Relaxed structures: amorphous Si60H19N11C10 at 2.290 g/cm³

A learned potential made each cell by melting and quenching, and DFT then relaxed it at 0 K.

A cell of the glass, at a fixed density (C12H22N12Si69), relaxed in r2SCAN+rVV10:
115
Lattice="11.8111 0 0 0 11.8111 0 0 0 11.8111" pbc="T T T"
C 0.443 5.42 0.032
N 10.173 0.245 0.146
Si 3.345 1.796 0.258
H 5.673 7.72 0.321
N 11.613 2.455 0.399
Si 0.98 3.733 0.669
Si 9.316 10.629 0.656
H 0.699 6.12 0.837
Si 5.293 2.963 0.885
H 8.779 3.907 1.071
H 6.49 9.221 1.124
H 7.967 11.03 1.073
H 3.261 7.532 1.211
C 0.655 8.745 1.18
Si 11.155 1.114 1.344
Si 3.733 10.633 1.293
C 9.586 4.595 1.364
H 7.428 6.476 1.406
Si 8.906 6.335 1.464
Si 7.18 1.811 1.557
Si 2.504 8.728 1.613
H 2.832 5.514 1.717
H 0.219 7.913 1.773
N 0.57 11.79 1.926
Si 2.284 0.537 2.047
N 10.126 10.024 2.094
Si 5.77 9.906 2.23
H 4.989 6.342 2.26
Si 0.047 10.143 2.305
C 0.68 3.996 2.5
Si 10.613 3.726 2.655
N 10.506 1.93 2.762
H 0.979 4.999 2.82
Si 3.801 5.652 2.837
N 9.541 7.157 2.848
Si 6.753 0.043 2.999
H 7.86 9.137 2.953
Si 4.615 3.524 3.082
Si 9.293 8.877 3.128
H 1.126 3.283 3.205
Si 3.233 1.827 3.857
Si 6.798 3.068 3.86
Si 2.276 9.055 3.947
N 0.557 9.593 3.902
Si 5.237 8.59 4.113
N 10.074 4.461 4.158
Si 9.966 6.215 4.298
Si 10.408 1.334 4.416
Si 4.949 0.418 4.484
Si 3.058 6.864 4.719
Si 8.297 0.225 4.793
N 11.453 6.968 4.755
N 9.773 9.171 4.771
Si 11.403 8.716 5.056
Si 3.903 10.224 5.128
Si 10.346 3.358 5.531
Si 6.601 4.833 5.461
Si 0.499 0.528 5.804
Si 0.896 6.378 5.839
Si 8.203 6.463 5.826
Si 6.866 8.39 5.785
Si 8.595 9.98 5.8
Si 6.519 1.004 6.111
Si 2.537 1.719 6.097
Si 4.645 6.029 6.299
Si 0.096 4.434 6.85
Si 6.844 3.111 7.074
Si 0.438 8.298 7.187
Si 4.078 9.803 7.438
Si 9.112 2.594 7.517
Si 5.469 7.872 7.583
Si 1.896 3.364 7.664
Si 4.016 1.279 7.931
Si 5.696 11.499 7.914
Si 0.307 0.025 8.018
Si 3.618 4.892 8.04
Si 8.955 6.278 8.019
Si 9.034 10.092 8.137
Si 1.738 9.889 8.27
H 2.238 6.821 8.4
Si 10.204 4.424 8.466
Si 10.321 8.144 8.596
Si 5.153 3.257 8.702
Si 9.89 0.428 8.846
C 2.966 6.363 9.085
H 3.781 7.083 9.192
Si 2.481 0.383 9.419
H 0.393 5.937 9.67
Si 1.346 2.395 9.769
Si 6.401 7.663 9.825
Si 7.616 5.662 9.882
Si 7.71 9.632 10.056
C 10.198 4.142 10.23
Si 6.382 11.609 10.186
C 2.34 6.066 10.379
C 1.036 5.852 10.55
Si 10.911 2.509 10.616
Si 6.489 3.561 10.616
Si 1.346 9.583 10.554
C 9.697 1.03 10.747
H 2.964 3.933 10.937
Si 10.285 8.251 10.987
H 2.674 9.055 10.973
H 1.368 11.032 11.021
Si 4.157 11.647 11.027
Si 7.815 1.576 11.059
H 4.356 8.359 11.13
H 2.986 5.964 11.248
H 4.683 6.609 11.216
C 5.136 7.599 11.19
N 9.019 9.464 11.236
C 2.307 3.135 11.289
Si 10.427 5.223 11.63
C 0.102 8.771 11.594
N 9.621 6.791 11.709

A cell of the glass, at a fixed density (C11H21N13Si68), relaxed in r2SCAN+rVV10:
113
Lattice="11.764 0 0 0 11.764 0 0 0 11.764" pbc="T T T"
H 9.022 0.104 0.011
N 4.523 0.227 0.07
Si 4.686 3.743 0.572
H 0.753 5.667 0.572
Si 3.431 10.861 0.783
Si 7.507 5.589 1.05
Si 7.817 9.592 1.352
Si 11.741 10.429 1.415
H 9.878 7.461 1.563
Si 3.407 8.621 1.604
Si 7.193 1.943 1.714
Si 10.26 3.498 1.895
Si 2.972 2.747 1.978
Si 0.754 6.159 1.99
Si 8.477 7.467 2.118
Si 1.083 8.467 2.115
Si 9.603 10.865 2.098
Si 0.601 2.607 2.243
Si 6.345 4.004 2.288
Si 5.417 0.651 2.476
Si 2.988 0.436 2.606
Si 9.232 1.47 2.684
Si 0.587 0.41 2.891
Si 6.332 10.367 2.866
Si 2.79 5.964 3.194
Si 10.721 5.366 3.281
Si 4.852 8.706 3.348
Si 2.91 3.814 4.074
Si 9.134 6.757 4.301
Si 9.698 10.234 4.349
Si 0.974 8.571 4.453
Si 0.797 3.062 4.576
Si 6.076 3.762 4.591
Si 5.68 1.413 4.672
Si 5.87 7.163 4.762
Si 7.514 10.725 4.822
Si 3.473 11.27 4.796
Si 11.26 0.02 4.998
Si 8.82 1.652 4.972
Si 1.789 6.556 5.252
Si 10.566 8.348 5.293
H 1.009 1.835 5.423
Si 11.597 5.009 5.429
C 7.242 0.675 5.453
N 4.229 0.85 5.588
Si 4.247 9.06 5.583
Si 1.397 10.545 5.628
N 10.266 1.163 5.88
Si 7.897 3.52 5.985
Si 4.267 4.14 5.95
Si 6.535 9.083 5.999
Si 9.241 5.359 6.223
Si 3.986 6.54 6.184
H 1.745 3.284 7.012
H 2.18 8.785 7.109
H 11.708 7.51 7.245
Si 7.111 1.001 7.264
Si 4.107 1.274 7.262
N 4.349 2.995 7.334
C 11.104 8.44 7.257
C 1.639 9.718 7.328
N 7.117 2.75 7.403
Si 10.045 1.306 7.582
C 0.208 9.585 7.584
H 0.22 3.652 7.771
H 9.856 2.732 7.935
N 8.561 0.421 8.033
N 5.564 0.485 7.951
C 1.25 3.346 7.985
N 2.666 0.719 8.131
H 2.072 5.342 8.234
Si 4.995 7.187 8.191
Si 6.903 8.688 8.206
N 11.456 0.729 8.413
Si 5.758 3.315 8.361
Si 8.369 6.054 8.352
N 8.379 7.815 8.452
Si 2.475 10.812 8.594
Si 1.226 1.641 8.736
C 1.94 4.43 8.829
Si 9.95 8.43 8.785
Si 11.434 10.812 8.836
Si 6.184 5.464 9.098
H 2.93 4.117 9.172
N 3.943 10.16 9.17
H 11.078 4.692 9.282
N 9.921 10.124 9.32
Si 5.377 11.16 9.29
Si 8.519 11.173 9.445
C 6.914 10.115 9.514
H 2.272 8.202 9.611
Si 3.743 8.448 9.617
H 1.353 4.704 9.708
N 1.157 10.786 9.799
Si 10.031 5.515 9.928
C 10.668 7.31 10.136
H 0.001 7.322 10.153
H 9.874 0.991 10.539
C 1.323 1.914 10.593
Si 5.643 2.385 10.559
C 5.102 0.557 10.737
C 8.871 0.633 10.825
H 1.184 2.974 10.83
H 7.612 7.812 10.783
H 2.296 1.631 11.012
H 0.531 1.383 11.136
H 10.33 7.72 11.098
Si 6.825 9.039 11.112
Si 7.866 2.201 11.263
Si 5.619 5.748 11.409
Si 1.417 10.777 11.453
Si 4.756 7.911 11.605
Si 9.095 4.226 11.71

A cell of the glass, at a fixed density (C11H22N12Si68), relaxed in r2SCAN+rVV10:
113
Lattice="11.7412 0 0 0 11.7412 0 0 0 11.7412" pbc="T T T"
N 2.954 7.833 0.027
Si 1.802 3.597 0.342
Si 9.695 4.81 0.287
Si 5.586 7.109 0.319
Si 7.641 9.422 0.296
N 10.95 11.264 0.401
Si 10.093 1.108 0.603
N 6.537 5.479 0.617
Si 5.931 11.099 0.593
Si 11.308 3.06 1.037
N 0.879 9.27 0.983
Si 3.322 5.224 1.205
Si 5.414 4.189 1.402
Si 2.306 8.484 1.516
Si 8.078 5.875 1.581
Si 0.068 10.538 1.772
H 6.513 2.244 1.924
Si 2.789 11.377 1.94
C 5.564 7.747 2.087
Si 0.171 6.303 2.238
Si 7.494 8.034 2.168
Si 5.028 9.531 2.192
Si 6.723 0.817 2.306
N 3.285 9.715 2.256
H 4.369 1.486 2.432
N 1.135 11.64 2.504
Si 8.951 0.896 2.634
C 1.833 7.15 2.725
N 10.602 9.915 2.76
C 2.981 6.124 2.862
C 3.725 0.836 3.033
Si 10.618 8.201 3.237
H 2.455 2.558 3.298
Si 11.187 3.362 3.343
Si 4.698 6.733 3.434
N 0.023 5.02 3.49
H 5.583 10.081 3.473
H 2.714 5.336 3.589
H 4.376 0.245 3.687
Si 5.73 4.645 3.729
Si 7.993 4.937 3.687
C 2.735 1.641 3.843
Si 9.419 10.623 3.811
Si 8.968 2.879 3.923
Si 1.135 0.761 4.04
Si 8.455 8.461 4.201
Si 0.946 7.858 4.307
N 0.09 2.1 4.423
Si 6.609 1.357 4.602
H 4.07 8.723 4.715
H 3.151 2.006 4.798
C 4.652 7.827 4.943
Si 11.514 5.957 4.981
Si 9.134 6.419 5.118
H 5.671 8.156 5.167
Si 5.248 3.009 5.274
N 0.924 11.296 5.283
Si 1.441 9.636 5.683
H 3.117 11.517 5.705
H 4.643 0.611 5.832
H 4.232 7.375 5.841
H 3.728 5.466 5.889
H 2.866 9.565 6.014
Si 11.236 2.406 6.06
H 2.366 4.358 6.073
H 4.619 10.598 6.058
Si 8.915 2.25 6.186
Si 9.355 10.713 6.15
C 4.059 11.521 6.235
Si 7.539 0.379 6.52
C 2.968 5.114 6.588
Si 11.566 11.404 6.639
H 2.319 5.961 6.844
Si 11.146 4.671 6.868
H 6.52 7.854 7.054
Si 9.135 5.846 7.33
Si 5.792 3.257 7.531
Si 8.022 3.87 7.584
Si 9.852 9.142 7.799
Si 0.479 9.191 7.763
H 6.477 9.386 7.94
Si 0.682 1.826 8.042
C 6.198 8.324 7.99
Si 3.953 0.177 8.052
Si 3.771 4.387 8.144
H 5.103 8.268 8.066
Si 6.104 1.004 8.357
Si 2.894 2.225 8.553
H 6.005 5.496 8.738
Si 0.573 11.34 8.949
Si 11.489 3.764 8.996
Si 9.371 7.315 9.139
Si 9.986 11.023 9.272
Si 9.218 3.315 9.498
Si 7.039 7.532 9.462
N 6.446 5.874 9.57
Si 2.778 10.611 9.683
Si 3.166 6.058 9.837
Si 2.251 8.312 10.156
Si 8.976 1.157 10.283
Si 1.137 4.995 10.384
Si 6.698 0.938 10.626
Si 6.871 4.716 10.744
N 8.562 4.293 10.805
Si 3.234 2.164 10.878
C 6.63 8.213 11.075
Si 5.478 2.887 11.151
Si 9.922 9.823 11.229
Si 0.111 8.507 11.282
H 11.662 11.424 11.412
Si 11.418 6.266 11.644
C 3.776 6.575 11.637
Si 3.573 11.718 11.552

A cell of the glass, at a fixed density (C11H21N13Si67), relaxed in r2SCAN+rVV10:
112
Lattice="11.7147 0 0 0 11.7147 0 0 0 11.7147" pbc="T T T"
H 7.357 6.083 0.008
C 7.858 7.027 0.247
Si 4.668 0.462 0.325
Si 6.358 2.03 0.377
N 11.712 7.296 0.396
H 6.245 9.867 0.407
Si 8.518 1.336 0.72
H 9.651 5.986 0.656
H 7.109 7.661 0.75
N 1.943 9.749 0.801
Si 10.341 8.188 0.915
Si 9.85 3.238 1.066
Si 0.813 5.999 1.191
C 9.069 6.774 1.165
Si 0.487 10.616 1.163
H 3.249 6.524 1.427
H 5.962 2.919 1.527
Si 1.988 2.412 2.04
C 2.367 6.553 2.069
Si 2.906 9.536 2.222
C 11.051 9.461 2.177
Si 5.606 4.876 2.302
Si 4.833 10.861 2.346
N 11.564 5.229 2.398
Si 11.614 3.473 2.599
C 8.821 6.273 2.592
Si 7.954 4.524 2.651
H 2.527 5.719 2.779
Si 1.129 0.415 2.882
C 2.325 7.883 2.877
Si 8.702 0.504 2.966
Si 3.98 3.123 3.135
H 8.202 6.993 3.139
Si 0.567 8.572 3.352
Si 10.467 6.041 3.478
Si 9.972 10.336 3.558
Si 4.863 1.054 3.769
Si 5.992 9.316 3.841
Si 5.562 6.883 3.933
Si 10.824 0.837 3.959
N 11.302 7.376 4.122
Si 3.33 7.455 4.419
Si 7.098 1.261 4.631
H 10.185 5.168 4.624
Si 2.204 10.742 4.609
Si 11.272 2.945 4.911
Si 7.538 3.617 4.977
H 8.418 7.143 5.029
C 0.863 9.473 4.975
H 0.048 10.192 5.164
Si 4.084 9.473 5.281
Si 3.485 2.632 5.4
Si 0.065 7.92 5.707
Si 2.291 5.992 5.825
Si 7.289 9.603 5.815
Si 7.203 7.171 5.907
Si 9.631 9.761 5.889
Si 1.503 3.77 6.024
Si 5.382 3.776 6.321
Si 9.582 3.892 6.295
Si 2.612 0.631 6.455
N 0.885 6.707 6.551
Si 6.741 0.032 6.732
N 10.428 8.353 6.659
N 10.032 5.424 7.178
Si 4.106 5.521 7.247
H 5.335 8.214 7.638
Si 4.092 9.008 7.585
Si 0 5.788 7.731
Si 10.45 11.17 7.653
Si 4.594 0.504 7.765
H 2.934 8.091 7.842
C 0.999 4.169 7.885
Si 8.527 6.154 7.86
Si 0.698 0.794 8.111
H 4.968 6.405 8.065
Si 8.493 0.642 8.269
Si 9.299 2.774 8.276
Si 4.736 2.727 8.362
Si 10.46 8.225 8.404
Si 2.813 4.158 8.63
H 7.184 9.291 8.748
Si 11.617 2.915 8.819
N 9.005 7.436 8.927
N 10.589 9.874 8.882
N 11.616 7.009 9.012
Si 7.971 4.37 9.341
Si 4.146 10.59 9.307
H 6.167 8.184 9.64
C 6.923 8.973 9.766
N 2.524 10.462 9.983
H 4.198 7.785 10.091
Si 6.038 3.414 10.229
Si 1.346 0.027 10.263
Si 8.368 8.046 10.449
Si 8.3 0 10.522
H 8.798 4.852 10.495
Si 0.748 7.06 10.535
Si 10.23 10.386 10.502
Si 6.245 10.438 10.723
Si 2.738 4.159 10.94
Si 11.546 3.756 11.044
H 5.244 6.2 11.049
Si 2.267 9.017 10.952
C 3.843 8.08 11.082
N 9.666 8.938 11.24
N 11.695 11.04 11.238
C 1.143 5.146 11.279
Si 2.574 1.775 11.556
H 3.564 7.141 11.552
Si 4.891 4.903 11.658
H 4.674 8.5 11.653

A cell of the glass, at a fixed density (C12H22N12Si69), relaxed in r2SCAN+rVV10:
115
Lattice="11.8111 0 0 0 11.8111 0 0 0 11.8111" pbc="T T T"
C 1.876 0.136 0.051
Si 11.153 4.3 0.093
Si 9.776 6.233 0.051
C 5.196 10.229 0.14
Si 2.127 2.065 0.158
H 7.47 7.93 0.166
Si 1.529 7.091 0.305
N 0.491 11.379 0.375
Si 9.32 2.939 0.481
H 6.867 0.721 0.683
Si 4.18 5.113 0.732
N 0.53 8.484 0.683
C 4.957 11.608 0.777
H 9.599 1.565 0.983
Si 4.975 8.734 1.337
H 10.335 10.376 1.306
H 11.649 8.323 1.409
H 7.369 10.154 1.356
C 6.266 0.252 1.477
Si 3.122 11.595 1.524
Si 6.372 5.364 1.617
Si 11.362 11.292 1.868
Si 2.174 5.689 2.065
C 7.133 10.946 2.074
Si 8.319 4.126 2.252
Si 0.104 4.516 2.302
Si 9.924 5.869 2.383
H 8.088 11.365 2.41
Si 2.401 1.898 2.52
H 9.356 9.485 2.572
Si 6.4 7.371 2.806
Si 3.326 9.559 2.796
Si 6.221 1.523 2.871
H 0.345 10.539 2.89
H 6.667 10.481 2.951
Si 4.353 2.859 3.349
Si 10.25 0.839 3.59
Si 0.324 2.546 3.599
Si 2.718 7.422 3.63
H 10.675 8.873 3.554
C 9.59 9.061 3.554
Si 8.276 2.285 3.698
Si 8.696 7.371 3.662
Si 4.902 6.852 4.546
Si 5.022 0.768 4.648
C 9.235 9.992 4.681
Si 4.435 10.344 4.737
H 1.864 0.367 4.758
H 1.002 10.66 4.933
C 9.592 11.289 4.937
Si 4.853 4.456 5.031
C 1.456 11.485 5.506
Si 0.701 3.789 5.585
Si 1.594 7.014 5.635
H 11.364 0.648 5.801
Si 2.739 4.986 5.895
Si 9.062 6.546 5.904
Si 5.719 8.684 5.857
Si 8.028 9.198 5.931
Si 7.751 2.559 6.011
Si 11.387 5.812 6.145
C 0.432 0.369 6.4
H 11.475 9.351 6.384
Si 2.91 10.684 6.436
Si 5.495 1.877 6.623
Si 8.99 11.671 6.73
N 7.617 10.638 6.811
Si 7.929 4.691 6.876
N 8.773 7.938 6.94
N 8.835 1.56 6.987
Si 1.005 2.057 7.03
Si 1.919 8.746 7.167
C 0.152 9.362 7.374
Si 3.236 2.244 7.689
N 5.602 8.929 7.668
Si 3.941 5.542 7.874
Si 11.669 11.12 7.858
H 11.378 8.669 7.987
N 9.952 11.195 8.119
Si 6.767 10.187 8.247
Si 6.054 4.534 8.298
Si 3.543 0.06 8.438
Si 9.594 2.156 8.459
Si 11.56 5.152 8.459
Si 5.771 0.516 8.624
Si 9.343 4.521 8.749
Si 4.994 7.615 8.708
Si 8.548 7.834 8.681
Si 0.006 1.778 9.077
N 8.017 9.428 9.22
N 0.486 0.092 9.293
Si 3.008 3.943 9.355
Si 2.238 8.357 9.415
Si 6.826 6.409 9.467
Si 9.387 10.443 9.634
Si 6.056 2.612 9.815
Si 0.695 6.694 9.918
N 3.864 8.007 9.967
Si 1.971 11.375 10.058
Si 8.326 2.932 10.212
Si 10.437 7.75 10.176
N 1.627 9.701 10.314
Si 0.879 3.437 10.379
N 10.594 9.485 10.477
H 7.943 0.386 10.63
C 8.817 11.61 10.912
H 9.632 0.463 11.194
Si 4.165 3.161 11.211
H 4.43 10.038 11.186
Si 0.258 9.788 11.379
H 6.156 10.202 11.414
Si 3.823 7.332 11.617
Si 7.463 6.448 11.673
H 4.805 0.513 11.765
H 8.568 10.998 11.782

A cell of the glass, at a fixed density (C11H21N13Si67), relaxed in r2SCAN+rVV10:
112
Lattice="11.7147 0 0 0 11.7147 0 0 0 11.7147" pbc="T T T"
Si 8.768 0.302 0.047
N 2.883 3.867 0.019
H 5.209 2.477 0.144
H 3.009 7.079 0.079
Si 2.185 11.486 0.06
H 6.362 1.175 0.16
Si 10.813 10.975 0.205
H 5.582 8.686 0.511
N 5.551 5.129 0.72
C 10.324 5.811 0.676
H 9.021 3.433 0.846
N 7.556 7.029 0.784
H 10.478 1.758 1.123
Si 9.225 7.249 1.114
N 0.46 3.663 1.47
Si 2.045 4.367 1.451
C 1.273 6.105 1.469
Si 6.562 8.263 1.541
H 3.734 9.293 1.487
Si 11.655 2.114 1.947
H 5.417 0.794 1.985
Si 11.434 5.158 2.042
Si 1.442 0.383 2.229
Si 8.94 0.118 2.412
Si 5.526 5.045 2.516
Si 11.198 10.868 2.488
Si 1.592 7.338 2.842
Si 3.518 8.606 2.787
Si 7.757 9.806 2.856
Si 3.429 4.209 3.343
Si 5.364 7.244 3.284
Si 9.29 7.995 3.346
Si 5.825 1.042 3.403
Si 11.478 8.764 3.557
Si 7.949 1.922 3.725
Si 7.454 4.3 4.018
Si 11.359 2.596 4.187
Si 2.491 0.437 4.356
H 1.138 2.654 4.436
Si 11.258 5.012 4.438
Si 6.099 10.538 4.351
Si 4.106 2.238 4.464
Si 1.927 5.71 4.494
Si 3.742 10.182 4.492
Si 9.008 5.988 4.657
Si 5.939 8.16 5.343
Si 11.581 9.427 5.844
Si 8.427 1.143 5.928
Si 0.868 11.588 6.008
Si 10.77 1.384 6.067
Si 8.72 3.898 6.198
Si 7.519 10.566 6.167
Si 3.866 8.748 6.308
Si 2.596 6.803 6.413
Si 5.063 2.994 6.548
H 2.472 3.513 6.48
Si 11.046 3.659 6.519
Si 9.422 9.227 6.765
Si 8.785 6.866 6.978
Si 6.483 7.132 7.311
Si 0.807 7.866 7.36
Si 7.155 2.38 7.51
Si 4.976 5.25 7.636
N 8.04 3.868 7.848
Si 2.21 4.15 7.804
C 0.345 4.278 7.908
C 3.139 5.765 7.924
Si 2.158 0.071 7.954
Si 6.627 9.534 8.124
Si 3.822 1.813 8.177
N 9.656 6.019 8.298
Si 11.425 6.021 8.365
Si 3.174 9.626 8.436
H 9.883 10.892 8.549
C 9.516 9.857 8.619
H 7.072 1.553 8.747
H 5.62 4.628 8.811
N 2.918 3.09 8.992
C 1.8 8.425 8.96
H 10.845 0.756 9.087
Si 8.828 4.704 9.132
H 10.392 7.986 9.22
C 8.115 9.875 9.156
Si 2.345 6.612 9.479
C 10.44 9.043 9.516
Si 0.532 0.773 9.573
Si 0.045 3.88 9.719
Si 5.113 10.31 9.717
C 0.687 5.718 10.038
Si 4.642 0.841 10.117
N 10.087 3.89 10.059
Si 0.526 9.197 10.067
H 4.811 4.328 10.178
H 6.095 6.637 10.348
N 0.726 2.371 10.352
Si 2.428 2.645 10.591
N 7.982 4.988 10.644
H 6.514 2.456 10.662
H 4.325 7.32 10.661
Si 7.373 10.388 10.674
N 0.628 11.061 10.794
N 3.034 1.034 10.935
C 3.504 6.643 10.918
H 8.703 1.644 11.133
C 5.804 1.833 11.206
Si 4.201 4.953 11.338
Si 6.785 5.924 11.443
Si 10.174 8.859 11.414
N 0.18 8.251 11.476
Si 9.385 4.451 11.551
H 2.992 10.253 11.643
Si 0.264 6.538 11.661
